Relaxed structures: P63/mmc BN(0001) on P42/mnm MnO2(101)

4 cells of BN(0001) on 1 of MnO2(101), with [1-100] along [010]; the film is strained by +4.6% and +1.1% in the plane and +0.5% along its normal. The learned potential PET-MAD placed the film on the substrate, for up to three pairs of terminations. DFT then relaxed up to 6 Å on each side of the interface, with the rest of the substrate held and the rest of the film rigid, and the same atoms of each slab alone.

The interface (24 B, 18 Mn, 24 N and 36 O atoms), relaxed in r2SCAN+rVV10:
102
Lattice="4.3807 0 0 0 5.233 0 0 0 53.76" pbc="T T F"
O 2.945 0.725 6.635
O 3.626 3.343 6.635
Mn 4.065 1.873 7.492
Mn 2.502 4.49 7.494
O 0.801 0.571 8.165
O 1.389 3.188 8.169
O 3.489 1.968 9.213
O 3.084 4.584 9.214
Mn 0.042 0.486 9.896
Mn 2.149 3.102 9.897
O 1.324 1.613 10.647
O 0.868 4.23 10.647
O 3.535 0.419 11.573
O 3.038 3.035 11.573
Mn 2.19 1.545 12.317
Mn 0 4.162 12.317
O 1.333 0.045 13.046
O 0.857 2.661 13.046
O 3.047 1.479 13.984
O 3.524 4.096 13.984
Mn 0 2.596 14.713
Mn 2.19 5.212 14.713
O 0.857 1.096 15.443
O 1.333 3.712 15.443
O 3.524 2.53 16.38
O 3.047 5.147 16.38
Mn 0 1.03 17.11
Mn 2.19 3.647 17.11
O 1.333 2.146 17.839
O 0.857 4.763 17.839
O 3.524 0.964 18.776
O 3.047 3.581 18.776
Mn 2.19 2.081 19.506
Mn 0 4.697 19.506
O 1.333 0.581 20.235
O 0.857 3.197 20.235
O 3.047 2.015 21.173
O 3.524 4.632 21.173
Mn 2.19 0.515 21.902
Mn 0 3.131 21.902
O 0.849 1.633 22.633
O 1.341 4.25 22.633
O 3.044 0.454 23.57
O 3.524 3.07 23.569
Mn 4.332 1.573 24.307
Mn 2.236 4.189 24.308
O 0.86 0.066 24.987
O 1.327 2.683 24.988
O 3.517 1.503 25.969
O 3.048 4.12 25.97
Mn 2.035 2.572 26.62
Mn 0.15 5.189 26.618
O 1.294 1.15 27.362
O 0.892 3.768 27.364
N 3.494 1.227 30.137
N 3.491 3.845 30.142
B 0.583 1.225 30.158
N 1.304 2.534 30.181
B 2.768 2.536 30.162
B 0.582 3.842 30.157
N 1.302 5.15 30.182
B 2.765 5.153 30.155
N 0.606 1.261 33.475
B 3.52 1.259 33.473
B 1.329 2.569 33.472
N 2.796 2.568 33.474
N 0.605 3.877 33.475
B 3.519 3.876 33.473
B 1.329 5.185 33.472
N 2.796 5.185 33.474
B 0.51 1.286 36.737
N 3.423 1.285 36.737
N 1.233 2.594 36.737
B 2.7 2.594 36.737
B 0.51 3.902 36.737
N 3.423 3.902 36.737
N 1.233 5.21 36.737
B 2.7 5.21 36.737
N 0.515 1.287 39.989
B 3.428 1.287 39.988
B 1.238 2.595 39.988
N 2.705 2.595 39.989
N 0.515 3.904 39.989
B 3.428 3.904 39.988
B 1.238 5.212 39.988
N 2.705 5.212 39.989
B 0.505 1.276 43.392
N 3.419 1.276 43.392
N 1.228 2.584 43.392
B 2.696 2.585 43.392
B 0.505 3.893 43.392
N 3.419 3.892 43.392
N 1.228 5.201 43.392
B 2.696 5.201 43.392
N 0.534 1.283 46.776
B 3.449 1.284 46.772
B 1.258 2.592 46.772
N 2.724 2.592 46.776
N 0.534 3.9 46.776
B 3.449 3.9 46.772
B 1.258 5.208 46.772
N 2.724 5.208 46.776

The strained slab of P63/mmc BN(0001) alone (24 B and 24 N atoms), relaxed in r2SCAN+rVV10:
48
Lattice="4.3807 0 0 0 5.233 0 0 0 30.24" pbc="T T F"
B 0.519 1.292 6.71
N 3.433 1.293 6.708
N 1.242 2.601 6.709
B 2.71 2.6 6.71
B 0.519 3.909 6.71
N 3.433 3.909 6.709
N 1.242 5.218 6.708
B 2.709 5.217 6.71
N 0.533 1.303 10.088
B 3.447 1.303 10.088
B 1.256 2.611 10.088
N 2.723 2.611 10.087
N 0.533 3.919 10.087
B 3.447 3.92 10.088
B 1.256 5.228 10.088
N 2.723 5.228 10.088
B 0.516 1.303 13.493
N 3.429 1.303 13.493
N 1.239 2.611 13.493
B 2.706 2.611 13.493
B 0.516 3.92 13.493
N 3.429 3.92 13.493
N 1.239 5.228 13.493
B 2.706 5.228 13.493
N 0.521 1.305 16.744
B 3.434 1.305 16.744
B 1.244 2.613 16.744
N 2.711 2.613 16.744
N 0.521 3.921 16.744
B 3.434 3.921 16.744
B 1.244 5.23 16.744
N 2.711 5.229 16.744
B 0.511 1.294 20.147
N 3.425 1.294 20.148
N 1.234 2.602 20.148
B 2.701 2.602 20.147
B 0.511 3.911 20.147
N 3.425 3.91 20.148
N 1.234 5.218 20.148
B 2.701 5.219 20.147
N 0.54 1.301 23.532
B 3.454 1.301 23.528
B 1.264 2.61 23.528
N 2.73 2.609 23.532
N 0.54 3.918 23.532
B 3.454 3.918 23.528
B 1.264 5.226 23.528
N 2.73 5.226 23.532
